Relaxed structures from a DFT study of these cases:
- atomic Cl on the Al/Sc-terminated Al3Sc(111) surface; 1.1 Cl atoms/nm²
- subsurface interstitial Cl under the Al/Sc-terminated Al3Sc(111) surface; 1.1 Cl atoms/nm²
- inward diffusion of Cl at the Al/Sc-terminated Al3Sc(111) surface; 1.1 Cl atoms/nm²
- outward diffusion of Cl at the Al/Sc-terminated Al3Sc(111) surface; 1.1 Cl atoms/nm²
- the transition state for diffusion of Cl into the Al/Sc-terminated Al3Sc(111) surface; 1.1 Cl atoms/nm²

They can include metastable forms, forms that only their symmetry keeps from distorting, and reference structures, such as a clean host or a free molecule. Many lattices were held, and may come from another functional. Learned potentials proposed many of the starting structures, and made any amorphous part.

A slab (54 Al, 1 Cl and 18 Sc atoms), relaxed in rev-vdW-DF2 with the first 24 atoms held:
73
Lattice="10.0212 0 0 -5.0106 8.6786 0 0 0 25.3" pbc="T T F"
Sc 3.34 0 5.5
Al 8.351 0 5.5
Al 0.835 1.446 5.5
Al 5.846 1.446 5.5
Sc -1.67 2.893 5.5
Al 3.34 2.893 5.5
Al 0.835 4.339 5.5
Al 5.846 4.339 5.5
Al -1.67 5.786 5.5
Sc 3.34 5.786 5.5
Al -4.176 7.232 5.5
Al 0.835 7.232 5.5
Al 1.67 0 7.862
Sc 6.681 0 7.862
Al -0.835 1.446 7.862
Al 4.176 1.446 7.862
Sc 1.67 2.893 7.862
Al 6.681 2.893 7.862
Al -0.835 4.339 7.862
Al 4.175 4.339 7.862
Sc -3.34 5.786 7.862
Al 1.67 5.786 7.862
Al -0.835 7.232 7.862
Al 4.175 7.232 7.862
Sc 0.003 0.001 10.237
Al 5.017 0.001 10.239
Al 2.505 1.45 10.24
Al 7.517 1.449 10.235
Al 0.008 2.894 10.239
Sc 5.012 2.896 10.237
Al -2.507 4.347 10.244
Al 2.509 4.342 10.237
Sc 0 5.787 10.238
Al 5.021 5.787 10.242
Al -2.504 7.232 10.239
Al 2.506 7.237 10.24
Al 0.837 1.442 12.606
Al 5.851 1.445 12.594
Sc -1.658 2.903 12.616
Al 3.344 2.894 12.597
Al 0.844 4.339 12.605
Al 5.851 4.338 12.613
Al -1.662 5.787 12.619
Sc 3.344 5.788 12.622
Al -4.168 7.228 12.606
Al 0.84 7.227 12.611
Sc -1.66 8.673 12.623
Al 3.346 8.677 12.596
Sc 6.701 0.007 14.928
Sc 1.69 2.89 14.937
Al 1.674 0.016 14.962
Al 4.173 1.419 15.013
Al -0.844 1.486 15.008
Al 6.687 2.884 14.96
Al -0.816 4.327 15.04
Al 4.167 4.369 15.011
Sc -3.32 5.792 14.988
Al 1.695 5.79 15.034
Al 4.167 7.212 15.014
Al -0.828 7.262 15.048
Sc -0.003 0.01 17.268
Sc 5.013 2.904 17.271
Al 5.049 0.052 17.448
Al 0.015 2.867 17.441
Al 7.488 4.213 17.391
Sc 0.002 5.796 17.389
Al -2.546 7.367 17.432
Al 2.528 1.446 17.506
Al 7.532 1.464 17.546
Al 2.536 4.361 17.532
Al 4.997 5.798 17.462
Al 2.525 7.233 17.496
Cl -1.682 5.866 19.286

A slab (54 Al, 1 Cl and 18 Sc atoms), relaxed in rev-vdW-DF2 with the first 24 atoms held:
73
Lattice="10.0212 0 0 -5.0106 8.6786 0 0 0 25.3" pbc="T T F"
Sc 3.34 0 5.5
Al 8.351 0 5.5
Al 0.835 1.446 5.5
Al 5.846 1.446 5.5
Sc -1.67 2.893 5.5
Al 3.34 2.893 5.5
Al 0.835 4.339 5.5
Al 5.846 4.339 5.5
Al -1.67 5.786 5.5
Sc 3.34 5.786 5.5
Al -4.176 7.232 5.5
Al 0.835 7.232 5.5
Al 1.67 0 7.862
Sc 6.681 0 7.862
Al -0.835 1.446 7.862
Al 4.176 1.446 7.862
Sc 1.67 2.893 7.862
Al 6.681 2.893 7.862
Al -0.835 4.339 7.862
Al 4.175 4.339 7.862
Sc -3.34 5.786 7.862
Al 1.67 5.786 7.862
Al -0.835 7.232 7.862
Al 4.175 7.232 7.862
Sc -0.001 0.003 10.237
Al 5.02 0.002 10.244
Al 7.516 1.448 10.24
Al 2.502 1.455 10.238
Al 0.004 2.894 10.243
Sc 5.01 2.892 10.237
Al -2.508 4.345 10.24
Al 2.506 4.344 10.238
Sc 0.002 5.788 10.238
Al 5.016 5.788 10.24
Al -2.503 7.235 10.231
Al 2.502 7.241 10.243
Sc 3.343 0.013 12.611
Al 8.344 0.004 12.606
Al 0.832 1.444 12.61
Al 5.843 1.453 12.619
Al 3.335 2.899 12.607
Sc 8.342 2.898 12.627
Al 0.837 4.343 12.6
Al 5.838 4.338 12.61
Al -1.675 5.789 12.591
Sc 3.342 5.789 12.621
Al -4.179 7.237 12.594
Al 0.832 7.236 12.616
Sc 1.661 2.908 14.947
Sc -3.344 5.805 14.92
Al 1.72 0.009 15.008
Sc 6.68 0.023 14.991
Al -0.817 1.456 14.964
Al 4.161 1.46 15.029
Al -0.852 4.331 15.008
Al 4.172 4.361 15.034
Al 1.706 5.794 15.011
Al -0.844 7.236 14.961
Al 4.166 7.216 15.013
Al 6.71 2.913 15.055
Sc 0.019 -0.001 17.268
Sc 0.014 5.792 17.273
Sc 5.027 2.894 17.395
Al -2.468 4.404 17.424
Al -0.107 8.59 17.37
Al 2.49 1.44 17.455
Al 7.657 1.468 17.456
Al -0.009 2.905 17.497
Al 2.513 4.375 17.528
Al 5.004 5.8 17.487
Al 2.528 7.229 17.464
Al -2.501 7.247 17.557
Cl 6.046 1.586 19.317

A slab (54 Al, 1 Cl and 18 Sc atoms), relaxed in rev-vdW-DF2 with the first 24 atoms held:
73
Lattice="10.0212 0 0 -5.0106 8.6786 0 0 0 25.3" pbc="T T F"
Sc 3.34 0 5.5
Al 8.351 0 5.5
Al 0.835 1.446 5.5
Al 5.846 1.446 5.5
Sc -1.67 2.893 5.5
Al 3.34 2.893 5.5
Al 0.835 4.339 5.5
Al 5.846 4.339 5.5
Al -1.67 5.786 5.5
Sc 3.34 5.786 5.5
Al -4.176 7.232 5.5
Al 0.835 7.232 5.5
Al 1.67 0 7.862
Sc 6.681 0 7.862
Al -0.835 1.446 7.862
Al 4.176 1.446 7.862
Sc 1.67 2.893 7.862
Al 6.681 2.893 7.862
Al -0.835 4.339 7.862
Al 4.175 4.339 7.862
Sc -3.34 5.786 7.862
Al 1.67 5.786 7.862
Al -0.835 7.232 7.862
Al 4.175 7.232 7.862
Sc -0.001 0.007 10.249
Al 5.021 0.009 10.241
Al 7.515 1.442 10.236
Al 2.495 1.473 10.25
Al 0.008 2.895 10.242
Sc 5.003 2.901 10.249
Al 7.503 4.347 10.232
Al 2.51 4.362 10.245
Sc -0.012 5.792 10.221
Al 5.004 5.79 10.245
Al -2.515 7.24 10.226
Al 2.51 7.231 10.244
Sc 3.341 0.029 12.593
Al 5.856 1.452 12.628
Al 3.335 2.934 12.649
Sc 8.352 2.876 12.603
Al 0.812 4.323 12.56
Al 5.859 4.339 12.6
Al -1.676 5.79 12.571
Al -4.167 7.233 12.591
Al 0.798 7.252 12.56
Al 3.342 8.662 12.621
Al 0.848 1.457 12.653
Sc 3.313 5.804 12.726
Al -0.896 4.329 14.946
Sc -3.297 5.794 14.915
Al 1.768 0.05 15.009
Al 4.246 1.447 14.995
Al -0.808 1.472 15.013
Al 4.385 4.282 15.034
Al -0.876 7.294 14.969
Sc 1.726 8.544 14.954
Al 6.77 2.852 15.054
Sc 1.731 3.037 15.079
Al 4.401 7.343 15.074
Cl 2.036 5.765 15.259
Sc 0.22 5.782 17.153
Al 2.758 1.232 17.314
Al -0.198 2.981 17.307
Sc 0.149 0.14 17.385
Sc 5.035 2.922 17.37
Al 0.118 8.619 17.424
Al 7.547 1.498 17.545
Al -2.474 4.381 17.461
Al 5.212 5.9 17.54
Al -2.359 7.212 17.524
Al 2.683 7.452 17.778
Al 2.864 4.715 17.94
Al 1.669 2.758 19.095

A slab (54 Al, 1 Cl and 18 Sc atoms), relaxed in rev-vdW-DF2 with the first 24 atoms held:
73
Lattice="10.0212 0 0 -5.0106 8.6786 0 0 0 25.3" pbc="T T F"
Sc 3.34 0 5.5
Al 8.351 0 5.5
Al 0.835 1.446 5.5
Al 5.846 1.446 5.5
Sc -1.67 2.893 5.5
Al 3.34 2.893 5.5
Al 0.835 4.339 5.5
Al 5.846 4.339 5.5
Al -1.67 5.786 5.5
Sc 3.34 5.786 5.5
Al -4.176 7.232 5.5
Al 0.835 7.232 5.5
Al 1.67 0 7.862
Sc 6.681 0 7.862
Al -0.835 1.446 7.862
Al 4.176 1.446 7.862
Sc 1.67 2.893 7.862
Al 6.681 2.893 7.862
Al -0.835 4.339 7.862
Al 4.175 4.339 7.862
Sc -3.34 5.786 7.862
Al 1.67 5.786 7.862
Al -0.835 7.232 7.862
Al 4.175 7.232 7.862
Al 5.021 0.003 10.237
Al 7.529 1.463 10.235
Al -0.004 2.898 10.236
Sc 5.013 2.896 10.247
Al -2.503 4.343 10.246
Al 2.506 4.341 10.238
Sc 0.005 5.792 10.248
Al 5.02 5.786 10.231
Al -2.5 7.228 10.233
Al 2.499 7.244 10.242
Sc -4.997 8.668 10.231
Al 2.505 1.465 10.25
Sc 3.363 0.026 12.607
Al 0.87 1.423 12.569
Al 5.868 1.454 12.602
Al 0.836 4.329 12.599
Al 5.841 4.392 12.585
Al -1.704 5.813 12.584
Sc 3.32 5.795 12.608
Al -4.16 7.211 12.614
Al 3.357 8.646 12.557
Sc -1.646 2.872 12.694
Al 3.347 2.912 12.652
Al 0.825 7.239 12.655
Al 6.363 3.011 14.869
Al -0.766 4.68 14.87
Sc 6.779 0.151 14.974
Sc 1.518 2.896 14.973
Al 4.181 7.205 14.982
Al -3.307 8.674 14.976
Al 4.12 1.492 15.067
Al 4.066 4.438 15.078
Sc -3.321 5.772 15.067
Al 1.668 5.871 15.061
Al -0.85 7.385 15.077
Cl -1.034 1.808 15.225
Al -2.044 3.539 17.028
Sc -0.161 0.295 17.137
Al 2.48 1.523 17.415
Sc 5.104 3.039 17.379
Sc -0.166 5.782 17.381
Al 2.457 7.305 17.413
Al 4.907 0.081 17.482
Al 2.502 4.497 17.495
Al 4.827 5.968 17.459
Al -2.554 7.497 17.483
Al 0.399 3.036 18.136
Al 7.216 1.183 18.163
Al -3.014 5.231 18.687

A slab (54 Al, 1 Cl and 18 Sc atoms), relaxed in rev-vdW-DF2 with the first 24 atoms held:
73
Lattice="10.0212 0 0 -5.0106 8.6786 0 0 0 25.3" pbc="T T F"
Sc 3.34 0 5.5
Al 8.351 0 5.5
Al 0.835 1.446 5.5
Al 5.846 1.446 5.5
Sc -1.67 2.893 5.5
Al 3.34 2.893 5.5
Al 0.835 4.339 5.5
Al 5.846 4.339 5.5
Al -1.67 5.786 5.5
Sc 3.34 5.786 5.5
Al -4.176 7.232 5.5
Al 0.835 7.232 5.5
Al 1.67 0 7.862
Sc 6.681 0 7.862
Al -0.835 1.446 7.862
Al 4.176 1.446 7.862
Sc 1.67 2.893 7.862
Al 6.681 2.893 7.862
Al -0.835 4.339 7.862
Al 4.175 4.339 7.862
Sc -3.34 5.786 7.862
Al 1.67 5.786 7.862
Al -0.835 7.232 7.862
Al 4.175 7.232 7.862
Sc 0.002 0.003 10.238
Al 5.02 0.001 10.238
Al 7.52 1.45 10.237
Al 2.503 1.456 10.244
Al 0.01 2.894 10.243
Sc 5.01 2.893 10.238
Al -2.506 4.345 10.24
Al 2.507 4.34 10.24
Sc 0.003 5.787 10.237
Al 5.017 5.786 10.24
Al -2.504 7.235 10.231
Al 2.504 7.236 10.242
Sc 3.351 0.008 12.61
Al 8.352 0.002 12.599
Al 0.841 1.445 12.616
Al 5.854 1.443 12.606
Sc -1.669 2.895 12.623
Al 3.347 2.893 12.62
Al 0.842 4.335 12.606
Al 5.848 4.331 12.611
Al -1.666 5.785 12.595
Sc 3.35 5.78 12.627
Al -4.172 7.23 12.591
Al 0.835 7.227 12.609
Sc -3.322 5.791 14.919
Sc 1.687 8.675 14.944
Al 4.195 1.439 15.029
Al -0.847 1.478 15.012
Sc 1.689 2.902 14.991
Al 6.701 2.898 15.037
Al -0.845 4.32 15.014
Al 1.669 5.805 14.965
Al 4.177 7.213 15.007
Al -0.853 7.278 15.01
Al -3.333 8.672 14.961
Al 4.176 4.373 15.058
Sc -0.002 0.012 17.273
Sc -0.011 5.799 17.268
Al 2.481 1.302 17.358
Sc 4.999 2.906 17.4
Al 5.049 5.848 17.423
Al 7.54 1.467 17.532
Al -0.016 2.91 17.467
Al -2.493 4.339 17.492
Al 2.449 4.466 17.462
Al 2.52 7.225 17.497
Al 0.003 8.66 17.458
Al -2.495 7.238 17.551
Cl 3.367 3.166 19.325

A slab (54 Al, 1 Cl and 18 Sc atoms), relaxed in rev-vdW-DF2 with the first 24 atoms held:
73
Lattice="10.0212 0 0 -5.0106 8.6786 0 0 0 25.3" pbc="T T F"
Sc 3.34 0 5.5
Al 8.351 0 5.5
Al 0.835 1.446 5.5
Al 5.846 1.446 5.5
Sc -1.67 2.893 5.5
Al 3.34 2.893 5.5
Al 0.835 4.339 5.5
Al 5.846 4.339 5.5
Al -1.67 5.786 5.5
Sc 3.34 5.786 5.5
Al -4.176 7.232 5.5
Al 0.835 7.232 5.5
Al 1.67 0 7.862
Sc 6.681 0 7.862
Al -0.835 1.446 7.862
Al 4.176 1.446 7.862
Sc 1.67 2.893 7.862
Al 6.681 2.893 7.862
Al -0.835 4.339 7.862
Al 4.175 4.339 7.862
Sc -3.34 5.786 7.862
Al 1.67 5.786 7.862
Al -0.835 7.232 7.862
Al 4.175 7.232 7.862
Sc 0.003 0.002 10.237
Al 5.017 0.001 10.241
Al 7.517 1.449 10.234
Al 2.503 1.452 10.241
Al 0.006 2.894 10.241
Sc 5.012 2.895 10.239
Al -2.507 4.346 10.243
Al 2.508 4.342 10.234
Sc 0 5.79 10.237
Al 5.017 5.788 10.243
Al -2.506 7.232 10.238
Al 2.503 7.239 10.241
Sc 3.342 0.003 12.622
Al 8.35 0.002 12.597
Al 0.829 1.439 12.606
Al 5.846 1.443 12.606
Al 3.337 2.892 12.606
Sc 8.344 2.896 12.623
Al 0.836 4.34 12.595
Al 5.839 4.329 12.625
Al -1.678 5.788 12.603
Sc 3.345 5.781 12.624
Al -4.171 7.228 12.603
Al 0.831 7.225 12.607
Sc 1.659 2.889 14.932
Sc 1.671 8.668 14.935
Al 1.703 0.001 15.009
Al 4.168 1.436 15.044
Al 9.161 1.479 15.008
Al 6.694 2.881 15.041
Al -0.822 4.343 14.965
Al 4.155 4.348 15.043
Al 1.706 5.781 15.008
Sc 6.676 5.781 14.973
Al 4.17 7.247 14.965
Al -0.853 7.263 15.01
Sc 0.004 0.011 17.265
Sc 0.005 5.796 17.265
Sc 5.013 2.9 17.393
Al -2.379 4.318 17.4
Al 4.928 5.886 17.406
Al 2.506 1.434 17.495
Al 7.544 1.422 17.479
Al -0.015 2.889 17.502
Al 2.463 4.351 17.476
Al 2.508 7.219 17.504
Al -2.494 7.255 17.48
Al -0.012 8.675 17.496
Cl 5.849 4.383 19.283

A slab (54 Al, 1 Cl and 18 Sc atoms), relaxed in rev-vdW-DF2 with the first 24 atoms held:
73
Lattice="10.0212 0 0 -5.0106 8.6786 0 0 0 25.3" pbc="T T F"
Sc 3.34 0 5.5
Al 8.351 0 5.5
Al 0.835 1.446 5.5
Al 5.846 1.446 5.5
Sc -1.67 2.893 5.5
Al 3.34 2.893 5.5
Al 0.835 4.339 5.5
Al 5.846 4.339 5.5
Al -1.67 5.786 5.5
Sc 3.34 5.786 5.5
Al -4.176 7.232 5.5
Al 0.835 7.232 5.5
Al 1.67 0 7.862
Sc 6.681 0 7.862
Al -0.835 1.446 7.862
Al 4.176 1.446 7.862
Sc 1.67 2.893 7.862
Al 6.681 2.893 7.862
Al -0.835 4.339 7.862
Al 4.175 4.339 7.862
Sc -3.34 5.786 7.862
Al 1.67 5.786 7.862
Al -0.835 7.232 7.862
Al 4.175 7.232 7.862
Sc 0.047 0.021 10.207
Sc 5.005 2.943 10.209
Sc -0.009 5.771 10.225
Al 2.483 7.224 10.226
Al 0.003 8.655 10.222
Al 7.512 1.437 10.251
Al 2.514 1.465 10.268
Al 0.006 2.904 10.27
Al 2.492 4.349 10.253
Al -2.499 4.35 10.271
Al 5.022 5.804 10.269
Al -2.49 7.226 10.252
Al 5.545 1.493 12.421
Al 3.539 8.435 12.42
Al 0.817 7.193 12.629
Al 0.821 1.439 12.698
Sc -1.656 2.912 12.697
Al 3.297 2.915 12.668
Al 5.85 4.322 12.697
Al 0.825 4.357 12.655
Sc 3.359 5.727 12.675
Al -1.645 5.784 12.654
Al -4.129 7.204 12.666
Sc -1.724 8.664 12.671
Cl 7.198 0.884 13.886
Sc 1.705 2.976 15.044
Sc -3.279 5.855 15.042
Al 1.687 0.051 15.105
Al 4.185 1.445 15.119
Al -0.783 4.422 15.079
Al 4.216 4.376 15.11
Al 1.746 5.911 15.087
Al 4.178 7.238 15.118
Al -0.757 7.353 15.081
Al -0.724 1.669 15.402
Al 6.826 3.099 15.401
Sc 6.721 0.066 16.205
Sc 0.07 5.893 17.405
Sc 9.979 0.014 17.452
Sc 5.055 2.856 17.452
Al 2.463 1.499 17.641
Al 2.545 4.321 17.62
Al 5.092 5.767 17.647
Al -2.525 7.25 17.613
Al 0.124 2.997 17.727
Al -2.462 4.493 17.726
Al 4.674 0.026 18.016
Al 7.742 1.828 18.049
Al 2.705 6.945 18.003

A slab (54 Al, 1 Cl and 18 Sc atoms), relaxed in rev-vdW-DF2 with the first 24 atoms held:
73
Lattice="10.0212 0 0 -5.0106 8.6786 0 0 0 25.3" pbc="T T F"
Sc 3.34 0 5.5
Al 8.351 0 5.5
Al 0.835 1.446 5.5
Al 5.846 1.446 5.5
Sc -1.67 2.893 5.5
Al 3.34 2.893 5.5
Al 0.835 4.339 5.5
Al 5.846 4.339 5.5
Al -1.67 5.786 5.5
Sc 3.34 5.786 5.5
Al -4.176 7.232 5.5
Al 0.835 7.232 5.5
Al 1.67 0 7.862
Sc 6.681 0 7.862
Al -0.835 1.446 7.862
Al 4.176 1.446 7.862
Sc 1.67 2.893 7.862
Al 6.681 2.893 7.862
Al -0.835 4.339 7.862
Al 4.175 4.339 7.862
Sc -3.34 5.786 7.862
Al 1.67 5.786 7.862
Al -0.835 7.232 7.862
Al 4.175 7.232 7.862
Sc 0.002 0.003 10.248
Al 5.024 0 10.242
Al 2.5 1.455 10.231
Al 7.524 1.465 10.234
Al 0.002 2.897 10.245
Sc 4.995 2.9 10.231
Al -2.498 4.339 10.234
Al 2.499 4.342 10.233
Sc 0.002 5.793 10.248
Al 5.025 5.795 10.248
Al -2.504 7.235 10.238
Al 2.502 7.243 10.237
Al 8.345 0.023 12.603
Al 5.808 1.443 12.555
Al 0.883 1.469 12.585
Al 3.314 2.896 12.615
Al 0.875 4.324 12.583
Al 5.808 4.358 12.565
Al -1.682 5.782 12.6
Sc 3.353 5.817 12.607
Sc -1.651 8.666 12.61
Sc 8.321 2.904 12.69
Al -4.161 7.249 12.652
Al 0.846 7.225 12.655
Al -0.577 1.233 14.869
Al -0.578 4.565 14.87
Sc 6.762 0.158 14.975
Al 4.148 1.437 14.981
Al 4.152 4.365 14.977
Sc -3.263 5.657 14.973
Sc 1.646 2.903 15.065
Al 1.807 5.847 15.075
Al 4.242 7.208 15.065
Al -0.761 7.272 15.06
Al -3.204 8.636 15.079
Cl 7.085 2.902 15.213
Al -0.965 2.892 17.04
Sc 5.357 2.901 17.134
Sc 0.076 0.157 17.377
Sc 0.076 5.636 17.379
Al 5.085 5.802 17.412
Al 0.085 8.673 17.412
Al 2.756 1.382 17.458
Al 2.758 4.425 17.481
Al 2.627 7.178 17.477
Al -2.367 7.313 17.491
Al -2.589 4.773 18.146
Al 7.429 1.037 18.178
Al 1.013 2.897 18.663
